Relaxed structures: amorphous Sc0.8Sn0.2O1.6 on 4H-SiC

The learned potential PET-MAD made the insulator by melting and quenching. DFT then relaxed each cell, the stacks only partly.

A periodic stack with two interfaces, and hydrogen caps where the channel is cut (C120H24O76Sc32Si120Sn8), relaxed in r2SCAN:
380
Lattice="9.2284 5.328 0 -9.2284 5.328 0 0 0 46.1608" pbc="T T T"
Si 1.561 2.66 0.008
Si 3.074 5.341 0.029
Si -4.587 7.96 0.085
C 0.005 1.764 0.584
C -7.671 4.429 0.611
C -4.605 4.418 0.614
C -1.536 4.419 0.576
C 1.551 4.429 0.648
C 4.621 4.429 0.631
C 0.013 7.092 0.562
C 3.075 7.103 0.614
C 6.145 7.072 0.626
C -1.512 9.745 0.609
C -6.138 7.071 0.66
C -3.053 7.071 0.651
Si -3.075 1.775 2.498
Si -0.002 1.779 2.484
Si -7.688 4.44 2.497
Si -4.611 4.439 2.502
Si -1.537 4.44 2.474
Si 1.538 4.443 2.51
Si 4.616 4.446 2.512
Si -6.153 7.098 2.523
Si -3.067 7.098 2.517
Si 0.003 7.107 2.469
Si 3.074 7.109 2.501
Si -1.532 9.767 2.493
C -1.538 0.888 3.142
C 1.538 0.888 3.142
C -6.152 3.552 3.142
C -3.076 3.552 3.142
C 0 3.552 3.142
C 3.076 3.552 3.142
C 6.152 3.552 3.142
C -4.614 6.216 3.142
C -1.538 6.216 3.142
C 1.538 6.216 3.142
C 4.614 6.216 3.142
C 0 8.88 3.142
Si -1.538 0.888 5.036
Si 1.538 0.888 5.036
Si -6.152 3.552 5.036
Si -3.076 3.552 5.036
Si 0 3.552 5.036
Si 3.076 3.552 5.036
Si 6.152 3.552 5.036
Si -4.614 6.216 5.036
Si -1.538 6.216 5.036
Si 1.538 6.216 5.036
Si 4.614 6.216 5.036
Si 0 8.88 5.036
C -3.076 1.776 5.666
C 0 1.776 5.666
C 3.076 1.776 5.666
C -7.69 4.44 5.666
C -4.614 4.44 5.666
C -1.538 4.44 5.666
C 1.538 4.44 5.666
C 4.614 4.44 5.666
C 7.69 4.44 5.666
C -3.076 7.104 5.666
C 0 7.104 5.666
C 3.076 7.104 5.666
Si -3.076 1.776 7.554
Si 0 1.776 7.554
Si 3.076 1.776 7.554
Si -7.69 4.44 7.554
Si -4.614 4.44 7.554
Si -1.538 4.44 7.554
Si 1.538 4.44 7.554
Si 4.614 4.44 7.554
Si 7.69 4.44 7.554
Si -3.076 7.104 7.554
Si 0 7.104 7.554
Si 3.076 7.104 7.554
C 0 0 8.178
C -4.614 2.664 8.178
C -1.538 2.664 8.178
C 1.538 2.664 8.178
C 4.614 2.664 8.178
C -6.152 5.328 8.178
C -3.076 5.328 8.178
C 0 5.328 8.178
C 3.076 5.328 8.178
C 6.152 5.328 8.178
C -1.538 7.992 8.178
C 1.538 7.992 8.178
Si 0 0 10.071
Si -4.614 2.664 10.071
Si -1.538 2.664 10.071
Si 1.538 2.664 10.071
Si 4.614 2.664 10.071
Si -6.152 5.328 10.071
Si -3.076 5.328 10.071
Si 0 5.328 10.071
Si 3.076 5.328 10.071
Si 6.152 5.328 10.071
Si -1.538 7.992 10.071
Si 1.538 7.992 10.071
C -3.076 1.776 10.702
C 0 1.776 10.702
C 3.076 1.776 10.702
C -7.69 4.44 10.702
C -4.614 4.44 10.702
C -1.538 4.44 10.702
C 1.538 4.44 10.702
C 4.614 4.44 10.702
C 7.69 4.44 10.702
C -3.076 7.104 10.702
C 0 7.104 10.702
C 3.076 7.104 10.702
H -3.076 1.776 11.772
H 0 1.776 11.772
H 3.076 1.776 11.772
H -7.69 4.44 11.772
H -4.614 4.44 11.772
H -1.538 4.44 11.772
H 1.538 4.44 11.772
H 4.614 4.44 11.772
H 7.69 4.44 11.772
H -3.076 7.104 11.772
H 0 7.104 11.772
H 3.076 7.104 11.772
H -3.076 1.776 15.632
H 0 1.776 15.632
H 3.076 1.776 15.632
H -7.69 4.44 15.632
H -4.614 4.44 15.632
H -1.538 4.44 15.632
H 1.538 4.44 15.632
H 4.614 4.44 15.632
H 7.69 4.44 15.632
H -3.076 7.104 15.632
H 0 7.104 15.632
H 3.076 7.104 15.632
C -3.076 1.776 16.702
C 0 1.776 16.702
C 3.076 1.776 16.702
C -7.69 4.44 16.702
C -4.614 4.44 16.702
C -1.538 4.44 16.702
C 1.538 4.44 16.702
C 4.614 4.44 16.702
C 7.69 4.44 16.702
C -3.076 7.104 16.702
C 0 7.104 16.702
C 3.076 7.104 16.702
Si 0 0 17.333
Si -4.614 2.664 17.333
Si -1.538 2.664 17.333
Si 1.538 2.664 17.333
Si 4.614 2.664 17.333
Si -6.152 5.328 17.333
Si -3.076 5.328 17.333
Si 0 5.328 17.333
Si 3.076 5.328 17.333
Si 6.152 5.328 17.333
Si -1.538 7.992 17.333
Si 1.538 7.992 17.333
C 0 0 19.227
C -4.614 2.664 19.227
C -1.538 2.664 19.227
C 1.538 2.664 19.227
C 4.614 2.664 19.227
C -6.152 5.328 19.227
C -3.076 5.328 19.227
C 0 5.328 19.227
C 3.076 5.328 19.227
C 6.152 5.328 19.227
C -1.538 7.992 19.227
C 1.538 7.992 19.227
Si -3.076 1.776 19.85
Si 0 1.776 19.85
Si 3.076 1.776 19.85
Si -7.69 4.44 19.85
Si -4.614 4.44 19.85
Si -1.538 4.44 19.85
Si 1.538 4.44 19.85
Si 4.614 4.44 19.85
Si 7.69 4.44 19.85
Si -3.076 7.104 19.85
Si 0 7.104 19.85
Si 3.076 7.104 19.85
C -3.076 1.776 21.738
C 0 1.776 21.738
C 3.076 1.776 21.738
C -7.69 4.44 21.738
C -4.614 4.44 21.738
C -1.538 4.44 21.738
C 1.538 4.44 21.738
C 4.614 4.44 21.738
C 7.69 4.44 21.738
C -3.076 7.104 21.738
C 0 7.104 21.738
C 3.076 7.104 21.738
Si -1.538 0.888 22.369
Si 1.538 0.888 22.369
Si -6.152 3.552 22.369
Si -3.076 3.552 22.369
Si 0 3.552 22.369
Si 3.076 3.552 22.369
Si 6.152 3.552 22.369
Si -4.614 6.216 22.369
Si -1.538 6.216 22.369
Si 1.538 6.216 22.369
Si 4.614 6.216 22.369
Si 0 8.88 22.369
C -1.538 0.888 24.262
C 1.538 0.888 24.262
C -6.152 3.552 24.262
C -3.076 3.552 24.262
C 0 3.552 24.262
C 3.076 3.552 24.262
C 6.152 3.552 24.262
C -4.614 6.216 24.262
C -1.538 6.216 24.262
C 1.538 6.216 24.262
C 4.614 6.216 24.262
C 0 8.88 24.262
Si -3.077 1.783 24.912
Si -0.001 1.784 24.919
Si 3.073 1.784 24.914
Si -7.693 4.441 24.915
Si -1.543 4.446 24.918
Si 1.531 4.444 24.916
Si 4.615 4.445 24.908
Si 7.691 4.448 24.889
Si -4.618 4.454 24.898
Si -3.078 7.11 24.906
Si 0.004 7.11 24.9
Si 3.076 7.105 24.906
C -3.088 1.791 26.8
C -0.012 1.787 26.808
C 3.061 1.795 26.796
C 1.506 4.45 26.805
C 4.617 4.444 26.783
C -4.636 4.478 26.774
C -1.564 4.453 26.807
C 7.688 4.457 26.752
C -3.076 7.12 26.785
C 0.004 7.119 26.767
C 3.084 7.094 26.782
C 1.526 9.762 26.798
Si -0.014 0.011 27.436
Si -4.637 2.716 27.391
Si 3.071 5.32 27.432
Si 6.157 5.335 27.419
Si -6.187 5.359 27.434
Si -3.105 5.365 27.445
Si -0.034 5.377 27.445
Si -1.523 8.029 27.373
Si -1.553 2.688 27.485
Si 1.523 2.682 27.462
Si 4.615 2.685 27.465
Si 1.55 7.989 27.48
O -4.616 2.864 29.014
O 3.031 5.181 29.047
O 6.269 5.348 29.045
O -1.48 8.07 28.999
O -1.575 2.705 29.114
O 1.507 2.673 29.116
O 4.585 2.701 29.071
O 9.184 5.309 29.057
O -6.226 5.364 29.065
O -3.185 5.447 29.095
O -0.166 5.437 29.078
O 1.647 7.85 29.068
Sc 5.882 7.067 30.213
Sc 3.254 3.456 30.339
Sc -0.042 3.724 30.343
Sc -4.759 4.546 30.308
Sc -1.83 6.506 30.268
Sc -1.537 9.697 30.375
Sc -7.806 5.932 30.488
Sc 2.244 6.535 30.482
O 4.108 6.588 31.203
O -3.355 3.398 31.329
O 1.626 4.489 31.391
O 2.75 1.757 31.538
O 0.164 2.159 31.511
O -2.166 8.07 31.507
O -6.394 4.421 31.622
O -1.117 5.102 31.568
O 6.724 5.82 31.644
O 0.065 10.168 31.59
O 1.075 7.25 31.907
O -3.909 5.864 32.052
O 4.159 3.881 32.15
Sc 4.95 5.643 32.729
Sc -0.871 1.074 32.813
Sn -2.611 4.386 32.871
Sc -3.66 7.9 32.895
Sc 2.003 3.002 32.998
Sc 0.876 8.928 33.009
Sn -5.671 5.397 33.208
Sc 0.271 5.899 33.167
O -2.121 2.457 33.873
O 0.61 1.978 34.144
O 5.907 4.319 34.123
O -1.222 4.936 34.138
O -5.555 7.183 34.09
O -0.596 10.186 34.092
O -4.253 4.217 34.158
O 1.38 4.588 34.348
O -0.01 7.581 34.273
O -7.156 4.702 34.353
O 4.423 6.604 34.508
O -2.894 7.168 34.637
Sc -1.507 8.693 35.144
Sn -3.557 2.632 35.324
Sc -0.456 3.409 35.266
Sc -8.634 5.655 35.495
Sc 5.004 5.018 35.777
Sc -4.402 7.405 35.861
O 3.492 3.769 36.178
Sn 1.983 5.314 36.232
O -2.377 3.84 36.331
O -0.242 1.807 36.704
O 6.164 3.568 36.716
O 6.014 6.493 36.709
O -0.494 9.742 36.658
O 0.136 4.566 36.957
O -3.672 6.418 37.496
Sc -1.874 5.341 37.58
Sc 7.559 5.637 37.791
Sc -0.124 2.941 38.428
Sn -3.141 8.075 38.621
O -1.728 4.179 39.076
O -1.489 7.064 39.152
O -1.002 1.377 39.303
O 6.586 4.576 39.281
O 1.313 2.534 39.686
O 4.455 3.057 39.693
Sc 2.863 2.395 40.834
Sc -2.344 4.472 40.973
Sc -0.198 1.547 41.107
Sc 5.504 4.514 41.068
Sc -0.553 7.516 41.062
O -0.749 3.389 41.577
O 1.137 6.551 41.788
O -2.299 8.499 41.826
O -4.118 5.735 41.879
O -7.545 6.29 41.943
O 7.367 5.875 42.019
O -1.452 5.984 41.989
O -3.401 3.201 42.078
O 2.019 3.92 42.054
O 0.148 9.202 42.061
O 4.461 3.032 42.205
O 4.496 5.949 42.167
O 3.07 8.874 42.323
Sc 0.235 4.843 42.568
Sc 2.796 6.891 42.833
Sc -3.18 7.1 43.005
Sn -7.616 4.662 43.132
Sn -4.541 4.34 43.238
Sc 6.176 6.932 43.197
Sc -1.427 9.664 43.269
Sn 3.189 3.583 43.597
O 1.671 8.091 44.436
O -1.703 2.532 44.474
O 0.112 5.235 44.495
O -6.093 5.25 44.478
O 6.265 5.257 44.51
O -3.232 5.377 44.483
O 3.081 5.375 44.53
O -1.707 7.973 44.48
O 4.619 7.967 44.494
O 0.103 10.531 44.486
O 1.709 2.655 44.562
O -4.575 7.92 44.622
Si -1.551 2.644 46.053
Si -9.198 5.317 46.135
Si -3.074 5.318 46.122
Si 0.021 5.306 46.08
Si 6.178 5.303 46.132
Si -1.546 7.967 46.099
Si 1.552 8 46.057
Si 4.625 7.971 46.148
Si -6.135 5.317 46.153

A periodic stack with two interfaces, and hydrogen caps where the channel is cut (C120H24O76Sc32Si120Sn8), relaxed in r2SCAN:
380
Lattice="9.2284 5.328 0 -9.2284 5.328 0 0 0 45.9131" pbc="T T T"
Si -3.097 5.391 0.066
C -3.079 1.796 0.614
C 0.006 1.794 0.64
C 3.064 1.787 0.609
C -7.692 4.471 0.58
C -4.624 4.458 0.635
C -1.544 4.453 0.628
C 1.541 4.47 0.587
C 4.591 4.462 0.633
C 7.68 4.478 0.609
C -0.02 7.139 0.632
C 3.064 7.133 0.588
C -3.08 7.138 0.681
Si -3.076 1.783 2.5
Si 0.004 1.781 2.506
Si 3.072 1.78 2.486
Si -4.621 4.446 2.506
Si -1.537 4.446 2.504
Si 4.607 4.448 2.5
Si -7.689 4.452 2.474
Si 1.543 4.451 2.481
Si 7.69 4.452 2.494
Si -3.076 7.117 2.527
Si -0.002 7.116 2.497
Si 3.071 7.113 2.481
C -1.538 0.888 3.142
C 1.538 0.888 3.142
C -6.152 3.552 3.142
C -3.076 3.552 3.142
C 0 3.552 3.142
C 3.076 3.552 3.142
C 6.152 3.552 3.142
C -4.614 6.216 3.142
C -1.538 6.216 3.142
C 1.538 6.216 3.142
C 4.614 6.216 3.142
C 0 8.88 3.142
Si -1.538 0.888 5.036
Si 1.538 0.888 5.036
Si -6.152 3.552 5.036
Si -3.076 3.552 5.036
Si 0 3.552 5.036
Si 3.076 3.552 5.036
Si 6.152 3.552 5.036
Si -4.614 6.216 5.036
Si -1.538 6.216 5.036
Si 1.538 6.216 5.036
Si 4.614 6.216 5.036
Si 0 8.88 5.036
C -3.076 1.776 5.666
C 0 1.776 5.666
C 3.076 1.776 5.666
C -7.69 4.44 5.666
C -4.614 4.44 5.666
C -1.538 4.44 5.666
C 1.538 4.44 5.666
C 4.614 4.44 5.666
C 7.69 4.44 5.666
C -3.076 7.104 5.666
C 0 7.104 5.666
C 3.076 7.104 5.666
Si -3.076 1.776 7.554
Si 0 1.776 7.554
Si 3.076 1.776 7.554
Si -7.69 4.44 7.554
Si -4.614 4.44 7.554
Si -1.538 4.44 7.554
Si 1.538 4.44 7.554
Si 4.614 4.44 7.554
Si 7.69 4.44 7.554
Si -3.076 7.104 7.554
Si 0 7.104 7.554
Si 3.076 7.104 7.554
C 0 0 8.178
C -4.614 2.664 8.178
C -1.538 2.664 8.178
C 1.538 2.664 8.178
C 4.614 2.664 8.178
C -6.152 5.328 8.178
C -3.076 5.328 8.178
C 0 5.328 8.178
C 3.076 5.328 8.178
C 6.152 5.328 8.178
C -1.538 7.992 8.178
C 1.538 7.992 8.178
Si 0 0 10.071
Si -4.614 2.664 10.071
Si -1.538 2.664 10.071
Si 1.538 2.664 10.071
Si 4.614 2.664 10.071
Si -6.152 5.328 10.071
Si -3.076 5.328 10.071
Si 0 5.328 10.071
Si 3.076 5.328 10.071
Si 6.152 5.328 10.071
Si -1.538 7.992 10.071
Si 1.538 7.992 10.071
C -3.076 1.776 10.702
C 0 1.776 10.702
C 3.076 1.776 10.702
C -7.69 4.44 10.702
C -4.614 4.44 10.702
C -1.538 4.44 10.702
C 1.538 4.44 10.702
C 4.614 4.44 10.702
C 7.69 4.44 10.702
C -3.076 7.104 10.702
C 0 7.104 10.702
C 3.076 7.104 10.702
H -3.076 1.776 11.772
H 0 1.776 11.772
H 3.076 1.776 11.772
H -7.69 4.44 11.772
H -4.614 4.44 11.772
H -1.538 4.44 11.772
H 1.538 4.44 11.772
H 4.614 4.44 11.772
H 7.69 4.44 11.772
H -3.076 7.104 11.772
H 0 7.104 11.772
H 3.076 7.104 11.772
H -3.076 1.776 15.632
H 0 1.776 15.632
H 3.076 1.776 15.632
H -7.69 4.44 15.632
H -4.614 4.44 15.632
H -1.538 4.44 15.632
H 1.538 4.44 15.632
H 4.614 4.44 15.632
H 7.69 4.44 15.632
H -3.076 7.104 15.632
H 0 7.104 15.632
H 3.076 7.104 15.632
C -3.076 1.776 16.702
C 0 1.776 16.702
C 3.076 1.776 16.702
C -7.69 4.44 16.702
C -4.614 4.44 16.702
C -1.538 4.44 16.702
C 1.538 4.44 16.702
C 4.614 4.44 16.702
C 7.69 4.44 16.702
C -3.076 7.104 16.702
C 0 7.104 16.702
C 3.076 7.104 16.702
Si 0 0 17.333
Si -4.614 2.664 17.333
Si -1.538 2.664 17.333
Si 1.538 2.664 17.333
Si 4.614 2.664 17.333
Si -6.152 5.328 17.333
Si -3.076 5.328 17.333
Si 0 5.328 17.333
Si 3.076 5.328 17.333
Si 6.152 5.328 17.333
Si -1.538 7.992 17.333
Si 1.538 7.992 17.333
C 0 0 19.227
C -4.614 2.664 19.227
C -1.538 2.664 19.227
C 1.538 2.664 19.227
C 4.614 2.664 19.227
C -6.152 5.328 19.227
C -3.076 5.328 19.227
C 0 5.328 19.227
C 3.076 5.328 19.227
C 6.152 5.328 19.227
C -1.538 7.992 19.227
C 1.538 7.992 19.227
Si -3.076 1.776 19.85
Si 0 1.776 19.85
Si 3.076 1.776 19.85
Si -7.69 4.44 19.85
Si -4.614 4.44 19.85
Si -1.538 4.44 19.85
Si 1.538 4.44 19.85
Si 4.614 4.44 19.85
Si 7.69 4.44 19.85
Si -3.076 7.104 19.85
Si 0 7.104 19.85
Si 3.076 7.104 19.85
C -3.076 1.776 21.738
C 0 1.776 21.738
C 3.076 1.776 21.738
C -7.69 4.44 21.738
C -4.614 4.44 21.738
C -1.538 4.44 21.738
C 1.538 4.44 21.738
C 4.614 4.44 21.738
C 7.69 4.44 21.738
C -3.076 7.104 21.738
C 0 7.104 21.738
C 3.076 7.104 21.738
Si -1.538 0.888 22.369
Si 1.538 0.888 22.369
Si -6.152 3.552 22.369
Si -3.076 3.552 22.369
Si 0 3.552 22.369
Si 3.076 3.552 22.369
Si 6.152 3.552 22.369
Si -4.614 6.216 22.369
Si -1.538 6.216 22.369
Si 1.538 6.216 22.369
Si 4.614 6.216 22.369
Si 0 8.88 22.369
C -1.538 0.888 24.262
C 1.538 0.888 24.262
C -6.152 3.552 24.262
C -3.076 3.552 24.262
C 0 3.552 24.262
C 3.076 3.552 24.262
C 6.152 3.552 24.262
C -4.614 6.216 24.262
C -1.538 6.216 24.262
C 1.538 6.216 24.262
C 4.614 6.216 24.262
C 0 8.88 24.262
Si -0.001 1.782 24.919
Si -4.615 4.441 24.91
Si -1.536 4.442 24.915
Si 1.539 4.436 24.914
Si 4.616 4.441 24.906
Si 7.693 4.443 24.906
Si -6.149 7.104 24.913
Si -3.075 7.103 24.906
Si 0.002 7.105 24.902
Si 3.079 7.101 24.903
Si 6.155 7.1 24.913
Si 1.535 9.765 24.904
C 0.003 1.756 26.798
C -4.62 4.405 26.79
C -1.528 4.411 26.784
C 1.554 4.393 26.796
C 4.622 4.405 26.779
C -6.133 7.068 26.796
C -3.068 7.07 26.776
C 0.014 7.07 26.767
C 3.092 7.062 26.779
C 6.158 7.057 26.794
C -1.53 9.736 26.776
C 1.531 9.722 26.769
Si -6.173 5.303 27.442
Si 3.085 5.296 27.44
Si -4.585 7.971 27.448
Si -1.512 7.967 27.423
Si 1.543 7.958 27.437
Si 4.631 7.967 27.426
Si 1.546 2.63 27.47
Si -1.539 2.657 27.489
Si -3.067 5.319 27.468
Si 0.007 5.316 27.462
Si 6.176 5.287 27.457
Si -0.004 10.646 27.463
O 0.021 0.011 29.049
O -6.321 5.2 29.049
O 0.12 5.336 29.046
O 1.662 7.836 29.049
O -1.537 7.947 29.02
O 1.668 2.508 29.086
O -1.67 2.663 29.077
O -3.112 5.239 29.057
O 6.113 5.164 29.088
O 3.123 5.253 29.088
O 4.63 7.92 29.073
O -4.527 8.03 29.074
Sc -2.847 3.725 30.313
Sc 4.691 6.09 30.269
Sc -2.841 8.545 30.287
Sc 3.014 8.902 30.269
Sc 1.293 0.773 30.379
Sc 3.115 3.251 30.406
Sc 1.328 6.154 30.381
O 1.734 4.397 31.346
O 3.144 7.082 31.285
O -4.609 4.193 31.427
O 4.762 4.273 31.354
O -6.226 6.857 31.374
O 1.471 9.607 31.431
O -1.477 4.399 31.608
O 5.901 7.136 31.573
O 0.01 1.679 31.672
O 0.059 6.933 31.763
O -1.587 9.559 31.833
O -3.205 7.219 31.958
Sc 0.217 3.575 32.212
Sc 7.545 6.209 32.217
Sc -4.899 5.846 32.567
Sn 0.096 8.731 32.609
Sc -1.602 5.994 32.839
Sc 4.299 7.739 32.826
Sn 5.416 3.531 33.214
O -5.71 4.027 33.779
O -0.204 4.566 33.935
O -5.295 7.587 33.878
O -3.223 5.462 33.973
O -0.976 7.64 34.04
O -1.553 1.108 34.125
O 4.082 6.264 34.099
O 0.715 9.824 34.263
O 1.099 2.223 35.281
Sn -6.804 4.143 35.405
Sn -0.366 0.561 35.552
Sc 3.129 2.137 35.638
Sn -0.146 3.809 35.726
Sc -3.497 5.489 35.858
Sc 3.728 5.957 35.951
Sc -1.251 7.478 35.981
O -5.511 5.569 36.054
O 2.477 7.674 36.277
O -1.488 5.251 36.404
O -3.192 7.434 36.377
O -1.342 9.55 36.517
O 3.744 3.825 36.563
O -1.096 2.249 36.726
O -8.073 5.13 36.712
O 5.596 6.026 36.654
O 1.052 4.806 37.028
Sc 5.845 4.096 37.198
Sn -3.04 2.544 37.598
O -0.224 7.35 37.742
Sc 0.195 9.356 38.063
O 3.356 5.817 38.23
Sc 1.767 6.94 38.178
Sc 2.414 3.848 38.311
Sc -0.574 5.214 38.441
O 2.54 1.89 38.801
O -2.176 4.235 38.982
O 1.99 8.712 39.048
O 5.833 4.339 39.138
O 8.708 5.388 39.142
O 0.443 3.476 39.29
O 6.033 7.074 39.524
Sc 0.672 1.561 39.773
O 0.881 5.918 39.753
Sc 4.455 5.681 39.907
O 3.131 4.102 40.271
Sc 7.25 5.168 40.531
Sc -5.707 7.351 40.622
Sc -2.128 3.206 40.695
Sn 2.659 8.962 40.913
Sc 1.216 4.381 41.01
O -5.55 5.282 41.054
O -1.011 1.469 41.266
O 1.653 2.176 41.443
O 3.542 7.225 41.432
O 1.025 9.646 41.628
O 5.341 5.273 41.775
O -4.134 7.357 41.835
O -1.611 9.076 41.816
O -0.441 3.853 41.93
O -3.13 4.212 42.04
Sc -4.5 5.616 42.851
Sc 0.196 1.883 42.956
Sc 5.978 3.469 42.967
Sc -0.038 8.986 43.139
Sn 4.49 6.432 43.159
Sc -1.598 4.491 43.399
O -0.043 0.111 44.212
O -4.561 2.73 44.246
O -5.991 5.338 44.197
O 3.119 5.432 44.189
O 1.372 8.066 44.229
O -1.419 2.668 44.269
O 1.45 2.667 44.252
O -0.1 5.44 44.277
O 5.98 5.358 44.256
O -4.532 7.983 44.311
O -1.643 8.151 44.274
O -3.099 5.459 44.364
Si 1.538 2.704 45.846
Si -6.141 5.367 45.793
Si 3.068 5.37 45.831
Si 1.511 8.035 45.824
Si -0.002 0.056 45.863
Si -4.616 2.712 45.891
Si -1.52 2.674 45.908
Si 4.602 2.694 45.897
Si 0 5.395 45.869
Si 6.12 5.357 45.891
Si -1.568 8.032 45.893
